Relaxed structures: P63/m Nb3Se4(10-10) on I4/mmm NbGa3(112)

3 cells of Nb3Se4(10-10) on 4 of NbGa3(112), with [1-210] along [11-1]; the film is strained by +2.7% and +1.4% in the plane and −1.3% along its normal. The learned potential PET-MAD placed the film on the substrate, for up to three pairs of terminations. DFT then relaxed up to 6 Å on each side of the interface, with the rest of the substrate held and the rest of the film rigid, and the same atoms of each slab alone.

The interface (72 Ga, 60 Nb and 48 Se atoms), relaxed in r2SCAN+rVV10:
180
Lattice="10.2017 0 0 0 10.6884 0 0 0 43.2" pbc="T T F"
Ga 3.213 5.339 6.794
Ga 8.314 5.339 6.794
Ga 3.213 10.683 6.794
Ga 8.314 10.683 6.794
Ga 0.658 1.387 7.148
Ga 5.759 1.387 7.148
Ga 0.658 6.732 7.148
Ga 5.759 6.732 7.148
Ga 0.656 3.962 7.154
Ga 5.757 3.962 7.154
Ga 0.656 9.306 7.154
Ga 5.757 9.306 7.154
Nb 3.236 2.669 7.317
Nb 8.337 2.669 7.317
Nb 3.236 8.014 7.317
Nb 8.337 8.014 7.317
Ga 2.072 1.311 9.429
Ga 7.173 1.311 9.429
Ga 2.073 4.025 9.432
Ga 7.174 4.025 9.432
Ga 2.072 6.655 9.429
Ga 7.173 6.655 9.429
Ga 2.073 9.37 9.432
Ga 7.174 9.37 9.432
Ga 4.693 2.669 9.466
Ga 9.793 2.669 9.466
Nb 4.6 5.342 9.453
Nb 9.701 5.342 9.453
Ga 4.693 8.013 9.466
Ga 9.793 8.013 9.466
Nb 4.6 10.687 9.453
Nb 9.701 10.687 9.453
Ga 0.901 0 11.742
Ga 6.002 0 11.742
Ga 3.452 1.336 11.742
Ga 8.553 1.336 11.742
Nb 0.901 2.672 11.742
Nb 6.002 2.672 11.742
Ga 3.452 4.008 11.742
Ga 8.553 4.008 11.742
Ga 0.901 5.344 11.742
Ga 6.002 5.344 11.742
Ga 3.452 6.68 11.742
Ga 8.553 6.68 11.742
Nb 0.901 8.016 11.742
Nb 6.002 8.016 11.742
Ga 3.452 9.352 11.742
Ga 8.553 9.352 11.742
Nb 2.289 0.008 14.002
Nb 7.387 0.002 14.01
Ga 4.835 1.343 14.027
Ga 7.375 2.672 14.046
Ga 4.835 4 14.026
Nb 2.289 5.336 14.002
Nb 7.387 5.342 14.01
Ga 4.843 6.676 14.014
Ga 9.918 6.674 14.013
Ga 2.252 8.016 14.048
Ga 7.37 8.016 14.047
Ga 4.843 9.357 14.014
Ga 9.918 9.358 14.013
Ga 9.943 1.334 14.056
Ga 2.244 2.672 14.091
Ga 9.943 4.01 14.056
Nb 3.687 8.017 16.249
Ga 3.63 0.013 16.299
Ga 6.208 1.354 16.343
Nb 3.687 2.672 16.338
Nb 8.761 2.672 16.316
Ga 6.208 3.99 16.343
Ga 3.631 5.332 16.298
Ga 1.034 6.662 16.278
Ga 6.22 6.685 16.338
Nb 8.784 8.016 16.28
Ga 6.22 9.348 16.338
Ga 1.034 9.37 16.279
Ga 1.112 1.357 16.409
Ga 1.112 3.988 16.409
Ga 8.658 5.35 16.36
Ga 8.658 10.683 16.36
Ga 2.537 6.744 18.331
Ga 2.538 9.287 18.334
Nb 10.127 0.011 18.534
Nb 10.127 5.334 18.534
Nb 5.029 5.41 18.53
Nb 5.029 10.624 18.531
Ga 7.505 1.247 18.674
Ga 2.549 1.317 18.69
Ga 2.55 4.028 18.69
Ga 7.505 4.097 18.675
Ga 7.704 6.649 18.68
Ga 7.704 9.385 18.682
Ga 5.392 8.017 18.795
Ga 9.748 2.673 18.884
Ga 5.128 2.672 18.971
Ga 10.092 8.017 19.195
Nb 1.684 6.269 20.73
Nb 1.684 9.769 20.731
Nb 1.469 2.675 20.803
Se 4.279 6.111 21.135
Se 4.279 9.927 21.136
Se 4.022 2.675 21.303
Se 0.326 0.807 22.095
Se 0.326 4.543 22.094
Se 0.5 8.019 22.184
Nb 3.105 8.019 22.533
Nb 2.914 0.859 22.679
Nb 2.914 4.49 22.679
Se 5.366 0.895 24.052
Se 5.366 4.46 24.052
Se 5.395 8.022 24.055
Se 2.26 2.674 24.548
Se 8.565 2.678 24.535
Se 8.541 6.247 24.545
Se 2.313 6.276 24.544
Se 2.314 9.759 24.545
Se 8.541 9.797 24.545
Nb 0.214 0.869 24.896
Nb 0.214 4.487 24.895
Nb 0.204 8.022 24.927
Nb 6 2.678 25.823
Nb 6.01 6.238 25.83
Nb 6.01 9.806 25.83
Nb 3.712 0.885 26.061
Nb 3.712 4.448 26.061
Nb 3.712 8.011 26.061
Nb 9.49 2.683 26.979
Nb 9.49 6.245 26.979
Nb 9.49 9.808 26.979
Se 1.157 0.902 27.323
Se 7.407 0.905 27.348
Se 1.157 4.465 27.323
Se 7.407 4.468 27.348
Se 1.157 8.028 27.323
Se 7.407 8.031 27.348
Se 4.354 2.663 27.836
Se 4.354 6.226 27.836
Se 4.354 9.788 27.836
Nb 6.734 2.675 29.309
Nb 6.734 6.237 29.309
Nb 6.734 9.8 29.309
Se 9.292 2.709 29.743
Se 9.292 6.272 29.743
Se 9.292 9.834 29.743
Se 5.497 0.89 30.736
Se 5.497 4.452 30.736
Se 5.497 8.015 30.736
Nb 8.057 0.925 31.173
Nb 8.057 4.488 31.173
Nb 8.057 8.051 31.173
Se 0.171 0.916 32.747
Se 0.171 4.479 32.747
Se 0.171 8.042 32.747
Se 3.327 2.691 32.996
Se 3.327 6.254 32.996
Se 3.327 9.817 32.996
Se 7.298 2.696 33.13
Se 7.298 6.259 33.13
Se 7.298 9.821 33.13
Nb 5.215 0.91 33.422
Nb 5.215 4.473 33.422
Nb 5.215 8.035 33.422
Nb 0.811 2.695 34.528
Nb 0.811 6.258 34.528
Nb 0.811 9.821 34.528
Nb 8.658 0.916 34.676
Nb 8.658 4.479 34.676
Nb 8.658 8.042 34.676
Nb 4.141 2.701 35.379
Nb 4.141 6.264 35.379
Nb 4.141 9.826 35.379
Se 5.966 0.916 35.937
Se 5.966 4.479 35.937
Se 5.966 8.042 35.937
Se 2.239 0.914 36.077
Se 2.239 4.477 36.077
Se 2.239 8.04 36.077
Se 9.272 2.699 36.425
Se 9.272 6.262 36.425
Se 9.272 9.824 36.425

The strained slab of P63/m Nb3Se4(10-10) alone (36 Nb and 48 Se atoms), relaxed in r2SCAN+rVV10:
84
Lattice="10.2017 0 0 0 10.6884 0 0 0 28.8" pbc="T T F"
Nb 1.837 2.679 6.594
Nb 1.837 6.242 6.594
Nb 1.837 9.805 6.594
Se 4.305 2.679 6.756
Se 4.305 6.241 6.756
Se 4.305 9.804 6.756
Se 0.448 0.898 7.842
Se 0.448 4.461 7.842
Se 0.448 8.024 7.842
Nb 3.078 0.897 8.258
Nb 3.078 4.46 8.258
Nb 3.078 8.022 8.258
Se 5.448 0.898 9.778
Se 5.448 4.461 9.778
Se 5.448 8.024 9.778
Se 2.375 2.677 10.272
Se 8.634 2.682 10.281
Se 2.375 6.24 10.272
Se 8.634 6.244 10.281
Se 2.375 9.803 10.272
Se 8.634 9.807 10.281
Nb 0.293 0.9 10.651
Nb 0.293 4.463 10.651
Nb 0.293 8.026 10.651
Nb 6.082 2.68 11.557
Nb 6.082 6.243 11.557
Nb 6.082 9.806 11.557
Nb 3.794 0.888 11.803
Nb 3.794 4.451 11.803
Nb 3.794 8.014 11.803
Nb 9.572 2.686 12.72
Nb 9.572 6.248 12.72
Nb 9.572 9.811 12.72
Se 1.239 0.906 13.064
Se 7.488 0.908 13.089
Se 1.239 4.468 13.064
Se 7.488 4.471 13.089
Se 1.239 8.031 13.064
Se 7.488 8.034 13.089
Se 4.435 2.666 13.577
Se 4.435 6.229 13.577
Se 4.435 9.792 13.577
Nb 6.816 2.678 15.051
Nb 6.816 6.241 15.051
Nb 6.816 9.803 15.051
Se 9.374 2.712 15.485
Se 9.374 6.275 15.485
Se 9.374 9.838 15.485
Se 5.579 0.893 16.477
Se 5.579 4.456 16.477
Se 5.579 8.018 16.477
Nb 8.139 0.928 16.914
Nb 8.139 4.491 16.914
Nb 8.139 8.054 16.914
Se 0.253 0.919 18.488
Se 0.253 4.482 18.488
Se 0.253 8.045 18.488
Se 3.409 2.695 18.738
Se 3.409 6.257 18.738
Se 3.409 9.82 18.738
Se 7.38 2.699 18.872
Se 7.38 6.262 18.872
Se 7.38 9.825 18.872
Nb 5.297 0.913 19.164
Nb 5.297 4.476 19.164
Nb 5.297 8.039 19.164
Nb 0.893 2.698 20.269
Nb 0.893 6.261 20.269
Nb 0.893 9.824 20.269
Nb 8.74 0.92 20.417
Nb 8.74 4.482 20.417
Nb 8.74 8.045 20.417
Nb 4.223 2.704 21.12
Nb 4.223 6.267 21.12
Nb 4.223 9.83 21.12
Se 6.048 0.92 21.678
Se 6.048 4.482 21.678
Se 6.048 8.045 21.678
Se 2.321 0.917 21.819
Se 2.321 4.48 21.819
Se 2.321 8.043 21.819
Se 9.354 2.702 22.166
Se 9.354 6.265 22.166
Se 9.354 9.828 22.166

The interface (72 Ga, 60 Nb and 48 Se atoms), relaxed in r2SCAN+rVV10:
180
Lattice="10.2017 0 0 0 10.6884 0 0 0 43.2" pbc="T T F"
Ga 3.213 5.339 6.772
Ga 8.314 5.339 6.772
Ga 3.213 10.683 6.772
Ga 8.314 10.683 6.772
Ga 0.658 1.387 7.126
Ga 5.759 1.387 7.126
Ga 0.656 3.962 7.132
Ga 5.757 3.962 7.132
Ga 0.658 6.732 7.126
Ga 5.759 6.732 7.126
Ga 0.656 9.306 7.132
Ga 5.757 9.306 7.132
Nb 3.236 2.669 7.295
Nb 8.337 2.669 7.295
Nb 3.236 8.014 7.295
Nb 8.337 8.014 7.295
Ga 2.072 1.311 9.408
Ga 7.173 1.311 9.408
Ga 4.693 2.669 9.444
Ga 9.793 2.669 9.444
Ga 2.073 4.025 9.41
Ga 7.174 4.025 9.41
Nb 4.6 5.342 9.431
Nb 9.701 5.342 9.431
Ga 2.072 6.655 9.408
Ga 7.173 6.655 9.408
Ga 4.693 8.013 9.444
Ga 9.793 8.013 9.444
Ga 2.073 9.37 9.41
Ga 7.174 9.37 9.41
Nb 4.6 10.687 9.431
Nb 9.701 10.687 9.431
Ga 0.901 0 11.72
Ga 6.002 0 11.72
Ga 3.452 1.336 11.72
Ga 8.553 1.336 11.72
Nb 0.901 2.672 11.72
Nb 6.002 2.672 11.72
Ga 3.452 4.008 11.72
Ga 8.553 4.008 11.72
Ga 0.901 5.344 11.72
Ga 6.002 5.344 11.72
Ga 3.452 6.68 11.72
Ga 8.553 6.68 11.72
Nb 0.901 8.016 11.72
Nb 6.002 8.016 11.72
Ga 3.452 9.352 11.72
Ga 8.553 9.352 11.72
Nb 2.282 -0.001 13.974
Nb 7.396 0.006 13.988
Ga 4.847 1.341 14.005
Ga 9.94 1.331 14.007
Ga 2.287 2.672 14.036
Ga 7.407 2.672 14.04
Ga 4.848 4.003 14.005
Ga 9.939 4.013 14.008
Nb 2.281 5.344 13.976
Nb 7.396 5.339 13.989
Ga 4.845 6.68 13.989
Ga 9.943 6.673 14.007
Ga 2.276 8.016 14.021
Ga 7.404 8.016 14.027
Ga 4.845 9.353 13.988
Ga 9.943 9.359 14.006
Ga 3.627 0.002 16.235
Ga 3.63 5.343 16.237
Ga 8.726 0.006 16.341
Ga 1.073 1.339 16.287
Ga 6.237 1.329 16.291
Nb 8.774 2.673 16.343
Ga 1.072 4.006 16.286
Ga 6.238 4.016 16.293
Ga 8.726 5.338 16.347
Ga 1.101 6.698 16.3
Ga 6.23 6.685 16.264
Nb 3.701 8.015 16.278
Nb 8.784 8.015 16.307
Ga 1.101 9.333 16.299
Ga 6.228 9.349 16.263
Nb 3.661 2.674 16.36
Nb 5.015 0.04 18.404
Nb 5.016 5.303 18.407
Ga 2.462 1.295 18.485
Ga 2.461 4.051 18.484
Ga 2.546 6.647 18.495
Ga 2.547 9.388 18.495
Ga 5.452 2.67 18.646
Nb 10.196 5.397 18.595
Ga 7.546 6.647 18.616
Ga 7.546 9.389 18.612
Nb 10.197 10.638 18.578
Ga 7.735 1.231 18.732
Ga 7.733 4.112 18.735
Ga 5.168 8.02 18.757
Ga 9.992 8.019 18.856
Ga 0.07 2.671 19.075
Se 4.203 0.794 20.981
Se 4.194 4.475 20.975
Se 4.089 7.979 21.087
Se 0.897 6.102 21.248
Se 0.889 9.859 21.243
Se 1.065 2.637 21.508
Se 7.301 2.637 21.484
Se 7.333 9.762 21.548
Se 7.318 6.189 21.556
Nb 9.188 0.894 21.901
Nb 9.187 4.387 21.9
Nb 9.198 7.962 21.892
Nb 4.747 2.637 22.709
Nb 4.725 6.211 22.806
Nb 4.727 9.746 22.808
Nb 2.401 0.8 22.913
Nb 2.398 4.47 22.913
Nb 2.321 7.976 22.927
Nb 8.211 2.642 23.955
Nb 8.245 6.212 23.971
Nb 8.246 9.753 23.97
Se 6.121 0.859 24.297
Se 10.093 0.858 24.315
Se 6.119 4.412 24.299
Se 10.094 4.422 24.315
Se 6.123 7.98 24.316
Se 10.126 7.984 24.292
Se 3.048 2.633 24.668
Se 2.991 6.212 24.729
Se 2.99 9.742 24.727
Nb 5.402 2.629 26.238
Nb 5.402 6.192 26.238
Nb 5.402 9.755 26.238
Se 7.96 2.663 26.672
Se 7.96 6.226 26.672
Se 7.96 9.789 26.672
Se 4.165 0.844 27.665
Se 4.165 4.407 27.665
Se 4.165 7.97 27.665
Nb 6.725 0.88 28.102
Nb 6.725 4.442 28.102
Nb 6.725 8.005 28.102
Se 9.113 0.884 29.571
Se 9.113 4.447 29.571
Se 9.113 8.01 29.571
Se 2.106 2.649 30.087
Se 6.054 2.643 30.058
Se 2.106 6.212 30.087
Se 6.054 6.206 30.058
Se 2.106 9.775 30.087
Se 6.054 9.769 30.058
Nb 3.972 0.87 30.43
Nb 3.972 4.433 30.43
Nb 3.972 7.996 30.43
Nb 9.75 2.665 31.345
Nb 9.75 6.228 31.345
Nb 9.75 9.791 31.345
Nb 7.48 0.879 31.588
Nb 7.48 4.441 31.588
Nb 7.48 8.004 31.588
Nb 3.058 2.656 32.492
Nb 3.058 6.219 32.492
Nb 3.058 9.782 32.492
Se 4.924 0.875 32.838
Se 4.924 4.437 32.838
Se 4.924 8 32.838
Se 0.978 0.877 32.868
Se 0.978 4.44 32.868
Se 0.978 8.003 32.868
Se 8.118 2.66 33.363
Se 8.118 6.223 33.363
Se 8.118 9.785 33.363
Nb 0.281 2.66 34.844
Nb 0.281 6.223 34.844
Nb 0.281 9.786 34.844
Se 2.916 2.659 35.286
Se 2.916 6.222 35.286
Se 2.916 9.784 35.286
Se 9.249 0.879 36.349
Se 9.249 4.442 36.349
Se 9.249 8.004 36.349
Nb 1.51 0.881 36.516
Nb 1.51 4.443 36.516
Nb 1.51 8.006 36.516

The strained slab of P63/m Nb3Se4(10-10) alone (36 Nb and 48 Se atoms), relaxed in r2SCAN+rVV10:
84
Lattice="10.2017 0 0 0 10.6884 0 0 0 28.8" pbc="T T F"
Se 4.192 0.853 6.696
Se 4.192 4.416 6.695
Se 4.192 7.979 6.695
Se 1.057 2.635 6.99
Se 1.057 6.198 6.99
Se 1.057 9.761 6.99
Se 7.529 2.635 7.117
Se 7.529 6.198 7.117
Se 7.529 9.761 7.117
Nb 9.36 0.854 7.673
Nb 9.36 4.417 7.673
Nb 9.36 7.979 7.673
Nb 4.84 2.634 8.422
Nb 4.84 6.197 8.422
Nb 4.84 9.76 8.422
Nb 2.417 0.853 8.575
Nb 2.417 4.415 8.575
Nb 2.417 7.978 8.575
Nb 8.307 2.638 9.635
Nb 8.308 6.201 9.635
Nb 8.308 9.764 9.635
Se 6.201 0.853 9.937
Se 6.201 4.416 9.937
Se 6.201 7.979 9.937
Se 10.175 0.857 10.093
Se 10.175 4.42 10.093
Se 10.175 7.983 10.093
Se 3.1 2.633 10.333
Se 3.1 6.195 10.332
Se 3.1 9.758 10.333
Nb 5.432 2.627 11.888
Nb 5.432 6.19 11.888
Nb 5.432 9.752 11.888
Se 7.99 2.661 12.323
Se 7.99 6.224 12.323
Se 7.99 9.787 12.323
Se 4.195 0.842 13.315
Se 4.195 4.405 13.315
Se 4.195 7.968 13.315
Nb 6.754 0.878 13.752
Nb 6.754 4.44 13.752
Nb 6.754 8.003 13.752
Se 9.143 0.882 15.222
Se 9.143 4.445 15.222
Se 9.143 8.008 15.222
Se 2.136 2.647 15.737
Se 6.084 2.641 15.708
Se 2.136 6.21 15.737
Se 6.084 6.204 15.708
Se 2.136 9.773 15.737
Se 6.084 9.767 15.708
Nb 4.002 0.868 16.08
Nb 4.002 4.431 16.08
Nb 4.002 7.994 16.08
Nb 9.78 2.663 16.995
Nb 9.78 6.226 16.995
Nb 9.78 9.789 16.995
Nb 7.51 0.877 17.238
Nb 7.51 4.439 17.238
Nb 7.51 8.002 17.238
Nb 3.088 2.654 18.142
Nb 3.088 6.217 18.142
Nb 3.088 9.78 18.142
Se 1.008 0.875 18.518
Se 4.954 0.872 18.488
Se 1.008 4.438 18.518
Se 4.954 4.435 18.488
Se 1.008 8.001 18.518
Se 4.954 7.998 18.488
Se 8.148 2.658 19.014
Se 8.148 6.22 19.014
Se 8.148 9.783 19.014
Nb 0.31 2.658 20.494
Nb 0.31 6.221 20.494
Nb 0.31 9.784 20.494
Se 2.946 2.657 20.936
Se 2.946 6.22 20.936
Se 2.946 9.782 20.936
Se 9.279 0.877 22
Se 9.279 4.439 22
Se 9.279 8.002 22
Nb 1.54 0.878 22.166
Nb 1.54 4.441 22.166
Nb 1.54 8.004 22.166
